Relaxed structures from a DFT study of Ti(cyclo[CCHCHCHCHCH])(C6H6) adsorbed on Si-terminated C54-TiSi2(111)

They can include metastable forms and reference structures, such as a clean host or a free molecule. Learned potentials proposed many of the starting structures, and made any amorphous part.

A slab (C12H11Si64Ti33), relaxed in rev-vdW-DF2 with the first 40 atoms held:
120
Lattice="13.9682 0 0 -5.9337 13.0041 0 0 0 25" pbc="T T F"
Si 10.981 0.555 6
Si 1.509 2.181 6
Si 6.006 3.806 6
Si 10.502 5.432 6
Si 1.03 7.057 6
Si 5.526 8.683 6
Si -3.946 10.308 6
Si 0.551 11.934 6
Si 8.08 1.548 6.934
Si -1.392 3.174 6.934
Si 3.104 4.799 6.934
Si 7.601 6.425 6.934
Si -1.871 8.05 6.934
Si 2.625 9.676 6.934
Si 7.122 11.301 6.934
Si -2.35 12.927 6.934
Ti 13.449 0.798 7.256
Ti 3.977 2.423 7.256
Ti 8.473 4.049 7.256
Ti -0.999 5.674 7.256
Ti 3.498 7.3 7.256
Ti 7.994 8.925 7.256
Ti -1.478 10.551 7.256
Ti 3.019 12.176 7.256
Ti 6.051 0.165 8.19
Ti 10.548 1.791 8.19
Ti 1.076 3.416 8.19
Ti 5.572 5.042 8.19
Ti 10.068 6.667 8.19
Ti 0.597 8.293 8.19
Ti 5.093 9.918 8.19
Ti -4.379 11.544 8.19
Si 1.948 1.04 8.512
Si 6.445 2.666 8.512
Si 10.941 4.291 8.512
Si 1.469 5.917 8.512
Si 5.965 7.542 8.512
Si -3.506 9.168 8.512
Si 0.99 10.793 8.512
Si 5.486 12.419 8.512
Si 3.534 3.708 9.449
Si -1.927 11.855 9.444
Si 8.505 0.453 9.46
Si 13.002 2.075 9.451
Si 8.024 5.324 9.462
Si -1.441 6.981 9.453
Si 3.037 8.585 9.46
Si 7.542 10.204 9.455
Si 4.345 1.299 9.744
Si 8.827 2.919 9.745
Si -0.651 4.544 9.681
Si 3.862 6.178 9.737
Si 8.344 7.791 9.73
Si -1.131 9.443 9.727
Si 3.378 11.046 9.737
Si 7.876 12.673 9.738
Si 1.464 2.276 10.541
Si 5.934 3.915 10.548
Si 5.445 8.784 10.546
Si -4.022 10.417 10.51
Si 0.476 12.034 10.526
Si 10.923 0.663 10.551
Si 10.427 5.544 10.574
Si 0.981 7.133 10.556
Ti 6.814 1.523 11.141
Ti 11.298 3.157 11.121
Ti 1.855 4.763 11.11
Ti 6.34 6.404 11.139
Ti -3.144 8.037 11.114
Ti 5.848 11.273 11.128
Ti -3.615 12.892 11.143
Ti 1.336 9.637 11.161
Ti -1.052 5.786 11.812
Ti 13.361 0.93 11.895
Ti 3.884 2.572 11.902
Ti 8.432 4.188 11.921
Ti 3.384 7.421 11.908
Ti 7.907 9.058 11.896
Ti -1.559 10.702 11.893
Ti 2.955 12.306 11.898
Si -0.272 3.446 12.137
Si 4.674 0.239 12.284
Si 9.195 1.837 12.267
Si 4.22 5.097 12.286
Si 8.755 6.722 12.258
Si 3.72 9.959 12.273
Si 8.19 11.605 12.283
Si -0.87 8.337 12.519
Si 11.076 0.442 12.916
Si 1.585 2.059 12.907
Si 6.12 3.713 12.904
Si 5.606 8.564 12.902
Si -3.879 10.265 12.852
Si 0.644 11.905 12.873
Si 10.674 5.359 12.98
Si 1.1 6.864 12.962
Ti -1.205 6.465 14.424
C -1.144 8.81 14.397
H -3.228 8.139 14.456
H -1.151 3.235 14.74
H 0.847 9.616 14.728
H 1.105 4.268 14.864
C -2.413 8.621 15.015
C -0.157 9.508 15.149
C -1.012 4.175 15.277
C 0.261 4.752 15.36
H 10.846 4.348 15.826
C -2.138 4.813 15.878
C 0.452 5.978 16.046
H 1.442 6.426 16.107
C -2.703 9.183 16.274
C -0.45 10.061 16.385
C -1.93 5.977 16.646
C -0.651 6.562 16.716
H -3.704 9.067 16.695
C -1.736 9.912 16.947
H 0.318 10.62 16.923
H -2.771 6.456 17.148
H -0.524 7.503 17.249
H -1.967 10.375 17.908

A slab (C12H11Si64Ti33), relaxed in rev-vdW-DF2 with the first 40 atoms held:
120
Lattice="13.9682 0 0 -5.9337 13.0041 0 0 0 25" pbc="T T F"
Si 10.981 0.555 6
Si 1.509 2.181 6
Si 6.006 3.806 6
Si 10.502 5.432 6
Si 1.03 7.057 6
Si 5.526 8.683 6
Si -3.946 10.308 6
Si 0.551 11.934 6
Si 8.08 1.548 6.934
Si -1.392 3.174 6.934
Si 3.104 4.799 6.934
Si 7.601 6.425 6.934
Si -1.871 8.05 6.934
Si 2.625 9.676 6.934
Si 7.122 11.301 6.934
Si -2.35 12.927 6.934
Ti 13.449 0.798 7.256
Ti 3.977 2.423 7.256
Ti 8.473 4.049 7.256
Ti -0.999 5.674 7.256
Ti 3.498 7.3 7.256
Ti 7.994 8.925 7.256
Ti -1.478 10.551 7.256
Ti 3.019 12.176 7.256
Ti 6.051 0.165 8.19
Ti 10.548 1.791 8.19
Ti 1.076 3.416 8.19
Ti 5.572 5.042 8.19
Ti 10.068 6.667 8.19
Ti 0.597 8.293 8.19
Ti 5.093 9.918 8.19
Ti -4.379 11.544 8.19
Si 1.948 1.04 8.512
Si 6.445 2.666 8.512
Si 10.941 4.291 8.512
Si 1.469 5.917 8.512
Si 5.965 7.542 8.512
Si -3.506 9.168 8.512
Si 0.99 10.793 8.512
Si 5.486 12.419 8.512
Si 3.535 3.708 9.449
Si -1.926 11.856 9.444
Si 8.506 0.453 9.46
Si 13.002 2.076 9.451
Si 8.024 5.325 9.462
Si -1.441 6.981 9.453
Si 3.037 8.585 9.459
Si 7.542 10.204 9.455
Si 4.345 1.299 9.744
Si 8.827 2.919 9.745
Si -0.651 4.544 9.681
Si 3.862 6.178 9.737
Si 8.344 7.791 9.73
Si -1.131 9.443 9.727
Si 3.378 11.046 9.737
Si 7.876 12.673 9.738
Si 1.464 2.276 10.541
Si 5.934 3.916 10.548
Si 5.445 8.784 10.546
Si -4.022 10.417 10.509
Si 0.476 12.034 10.526
Si 10.923 0.663 10.551
Si 10.427 5.544 10.574
Si 0.982 7.134 10.556
Ti 6.814 1.523 11.141
Ti 11.298 3.158 11.121
Ti 1.855 4.763 11.11
Ti 6.34 6.404 11.139
Ti -3.144 8.037 11.116
Ti 5.848 11.273 11.128
Ti -3.615 12.892 11.143
Ti 1.337 9.638 11.16
Ti -1.052 5.786 11.813
Ti 13.361 0.93 11.895
Ti 3.884 2.572 11.902
Ti 8.433 4.189 11.921
Ti 3.384 7.422 11.909
Ti 7.906 9.059 11.895
Ti -1.558 10.702 11.893
Ti 2.956 12.306 11.898
Si -0.271 3.445 12.137
Si 4.674 0.24 12.285
Si 9.195 1.838 12.267
Si 4.221 5.098 12.285
Si 8.754 6.723 12.259
Si 3.72 9.959 12.273
Si 8.19 11.605 12.284
Si -0.866 8.336 12.514
Si 11.076 0.442 12.916
Si 1.586 2.058 12.907
Si 6.12 3.714 12.904
Si 5.606 8.565 12.902
Si -3.879 10.265 12.851
Si 0.645 11.907 12.873
Si 10.674 5.364 12.98
Si 1.1 6.859 12.963
Ti -1.21 6.473 14.424
C -1.128 8.818 14.392
H -3.217 8.163 14.467
H -1.203 3.244 14.747
H 0.872 9.607 14.708
H 1.068 4.242 14.86
C -2.395 8.643 15.018
C -0.131 9.51 15.135
C -1.048 4.182 15.283
C 0.233 4.74 15.357
H 10.816 4.389 15.841
C -2.161 4.84 15.887
C 0.446 5.966 16.038
H 1.444 6.398 16.094
C -2.672 9.213 16.276
C -0.411 10.07 16.371
C -1.932 6.003 16.651
C -0.644 6.568 16.714
H -3.672 9.107 16.704
C -1.695 9.936 16.941
H 0.366 10.624 16.902
H -2.763 6.495 17.155
H -0.499 7.508 17.244
H -1.916 10.404 17.902

A slab (C12H11Si64Ti33), relaxed in rev-vdW-DF2 with the first 40 atoms held:
120
Lattice="13.9682 0 0 -5.9337 13.0041 0 0 0 25" pbc="T T F"
Si 10.981 0.555 6
Si 1.509 2.181 6
Si 6.006 3.806 6
Si 10.502 5.432 6
Si 1.03 7.057 6
Si 5.526 8.683 6
Si -3.946 10.308 6
Si 0.551 11.934 6
Si 8.08 1.548 6.934
Si -1.392 3.174 6.934
Si 3.104 4.799 6.934
Si 7.601 6.425 6.934
Si -1.871 8.05 6.934
Si 2.625 9.676 6.934
Si 7.122 11.301 6.934
Si -2.35 12.927 6.934
Ti 13.449 0.798 7.256
Ti 3.977 2.423 7.256
Ti 8.473 4.049 7.256
Ti -0.999 5.674 7.256
Ti 3.498 7.3 7.256
Ti 7.994 8.925 7.256
Ti -1.478 10.551 7.256
Ti 3.019 12.176 7.256
Ti 6.051 0.165 8.19
Ti 10.548 1.791 8.19
Ti 1.076 3.416 8.19
Ti 5.572 5.042 8.19
Ti 10.068 6.667 8.19
Ti 0.597 8.293 8.19
Ti 5.093 9.918 8.19
Ti -4.379 11.544 8.19
Si 1.948 1.04 8.512
Si 6.445 2.666 8.512
Si 10.941 4.291 8.512
Si 1.469 5.917 8.512
Si 5.965 7.542 8.512
Si -3.506 9.168 8.512
Si 0.99 10.793 8.512
Si 5.486 12.419 8.512
Si 13.014 2.08 9.447
Si 3.039 8.584 9.444
Si 7.542 10.222 9.443
Si 8.513 0.441 9.46
Si 3.539 3.709 9.465
Si 8.022 5.353 9.454
Si -1.459 6.955 9.455
Si -1.927 11.832 9.46
Si 4.325 1.292 9.745
Si 8.814 2.919 9.703
Si -0.642 4.551 9.727
Si 3.857 6.174 9.732
Si 8.338 7.808 9.715
Si -1.126 9.42 9.737
Si 3.382 11.043 9.735
Si 7.884 12.677 9.735
Si 10.97 0.643 10.522
Si 1.442 2.29 10.543
Si 0.948 7.163 10.538
Si 5.44 8.784 10.523
Si -4.019 10.413 10.546
Si 0.48 12.033 10.544
Si 5.962 3.903 10.572
Si 10.422 5.513 10.582
Ti 6.807 1.507 11.095
Ti 11.336 3.135 11.102
Ti 1.835 4.781 11.128
Ti -3.149 8.019 11.136
Ti 1.349 9.648 11.122
Ti 5.862 11.258 11.129
Ti -3.611 12.907 11.139
Ti 6.319 6.404 11.168
Ti 13.376 0.942 11.894
Ti 3.937 2.588 11.911
Ti 8.47 4.078 11.89
Ti -1.101 5.805 11.896
Ti 3.372 7.465 11.877
Ti 7.883 9.079 11.885
Ti -1.562 10.692 11.905
Ti 2.946 12.294 11.897
Si 8.694 6.724 12.225
Si 4.7 0.238 12.282
Si 9.194 1.794 12.258
Si -0.287 3.479 12.289
Si 4.17 5.149 12.268
Si -0.781 8.351 12.261
Si 3.696 9.974 12.272
Si 8.229 11.607 12.269
Si 11.08 0.376 12.88
Si 1.626 2.108 12.898
Si 1.091 6.95 12.899
Si 5.575 8.605 12.868
Si -3.866 10.205 12.902
Si 0.644 11.835 12.901
Si 6.109 4.043 12.98
Si 10.598 5.475 13.012
C 8.859 2.922 14.069
H 6.883 1.999 14.246
H 10.978 3.428 14.283
Ti 8.176 5.245 14.262
C 7.857 2.129 14.727
C 10.118 2.943 14.754
H 7.458 8.291 14.97
H 5.603 6.654 15.319
C 7.673 7.322 15.422
H 9.805 7.683 15.508
C 6.62 6.396 15.615
C 9 6.98 15.724
C 8.083 1.442 15.918
C 10.348 2.271 15.958
H 7.284 0.832 16.344
C 6.891 5.155 16.254
C 9.283 5.715 16.3
H 11.341 2.311 16.412
C 9.334 1.511 16.54
H 6.082 4.456 16.465
H 10.307 5.438 16.545
C 8.213 4.838 16.608
H 8.43 3.87 17.058
H 9.522 0.955 17.461

A slab (C12H11Si64Ti33), relaxed in rev-vdW-DF2 with the first 40 atoms held:
120
Lattice="13.9682 0 0 -5.9337 13.0041 0 0 0 25" pbc="T T F"
Si 10.981 0.555 6
Si 1.509 2.181 6
Si 6.006 3.806 6
Si 10.502 5.432 6
Si 1.03 7.057 6
Si 5.526 8.683 6
Si -3.946 10.308 6
Si 0.551 11.934 6
Si 8.08 1.548 6.934
Si -1.392 3.174 6.934
Si 3.104 4.799 6.934
Si 7.601 6.425 6.934
Si -1.871 8.05 6.934
Si 2.625 9.676 6.934
Si 7.122 11.301 6.934
Si -2.35 12.927 6.934
Ti 13.449 0.798 7.256
Ti 3.977 2.423 7.256
Ti 8.473 4.049 7.256
Ti -0.999 5.674 7.256
Ti 3.498 7.3 7.256
Ti 7.994 8.925 7.256
Ti -1.478 10.551 7.256
Ti 3.019 12.176 7.256
Ti 6.051 0.165 8.19
Ti 10.548 1.791 8.19
Ti 1.076 3.416 8.19
Ti 5.572 5.042 8.19
Ti 10.068 6.667 8.19
Ti 0.597 8.293 8.19
Ti 5.093 9.918 8.19
Ti -4.379 11.544 8.19
Si 1.948 1.04 8.512
Si 6.445 2.666 8.512
Si 10.941 4.291 8.512
Si 1.469 5.917 8.512
Si 5.965 7.542 8.512
Si -3.506 9.168 8.512
Si 0.99 10.793 8.512
Si 5.486 12.419 8.512
Si -1.931 11.844 9.422
Si 8.496 0.457 9.459
Si 12.999 2.079 9.456
Si 3.525 3.712 9.454
Si 8.027 5.334 9.457
Si -1.449 6.951 9.467
Si 3.049 8.578 9.466
Si 7.539 10.201 9.457
Si 4.332 1.309 9.704
Si 8.834 2.921 9.735
Si -0.636 4.546 9.748
Si 3.864 6.169 9.738
Si 8.357 7.802 9.746
Si -1.108 9.401 9.727
Si 7.861 12.667 9.732
Si 3.369 11.048 9.751
Si 10.904 0.657 10.548
Si 1.427 2.297 10.541
Si 5.943 3.916 10.544
Si 10.437 5.549 10.548
Si 0.946 7.14 10.47
Si 5.462 8.792 10.549
Si -4.016 10.423 10.582
Si 0.481 12.029 10.615
Ti 6.808 1.527 11.129
Ti 11.305 3.148 11.13
Ti 6.34 6.405 11.134
Ti -3.122 8.039 11.136
Ti 5.863 11.281 11.148
Ti -3.624 12.924 11.098
Ti 1.843 4.779 11.15
Ti 1.331 9.616 11.173
Ti -1.579 10.705 11.773
Ti 13.362 0.931 11.902
Ti 3.9 2.544 11.882
Ti 8.393 4.179 11.902
Ti -1.079 5.853 11.906
Ti 3.449 7.433 11.895
Ti 7.96 9.064 11.925
Ti 2.886 12.292 11.929
Si 4.715 0.171 12.183
Si 8.292 11.595 12.249
Si 9.187 1.83 12.263
Si -0.296 3.483 12.252
Si 4.222 5.09 12.273
Si 8.728 6.711 12.27
Si 3.737 9.966 12.273
Si 1.083 7.098 12.773
Si -1.009 8.431 12.805
Si 11.061 0.433 12.906
Si 1.599 2.107 12.896
Si 6.096 3.692 12.906
Si 10.598 5.283 12.901
Si 5.65 8.597 12.911
Si -3.765 10.17 12.97
Si 0.648 11.663 13.057
Ti -1.419 10.738 14.437
H 4.185 0.961 14.646
H -3.197 7.732 14.764
C -1.121 8.366 14.762
H -3.882 12.718 14.822
H 0.97 8.855 15.116
C 4.154 0.027 15.211
C -2.992 12.337 15.327
C -2.279 7.808 15.355
C 0.049 8.455 15.555
H 6.285 0.061 15.685
C -0.584 12.516 15.786
C -3.059 11.145 16.1
H -4.002 10.609 16.207
C -0.673 11.377 16.621
C -2.251 7.299 16.651
C -1.906 10.717 16.79
C 0.072 7.962 16.866
H 10.824 6.836 17.074
H 0.218 10.996 17.117
C -1.069 7.368 17.403
H -1.947 9.816 17.399
H 0.991 8.018 17.453
H -1.043 6.952 18.412
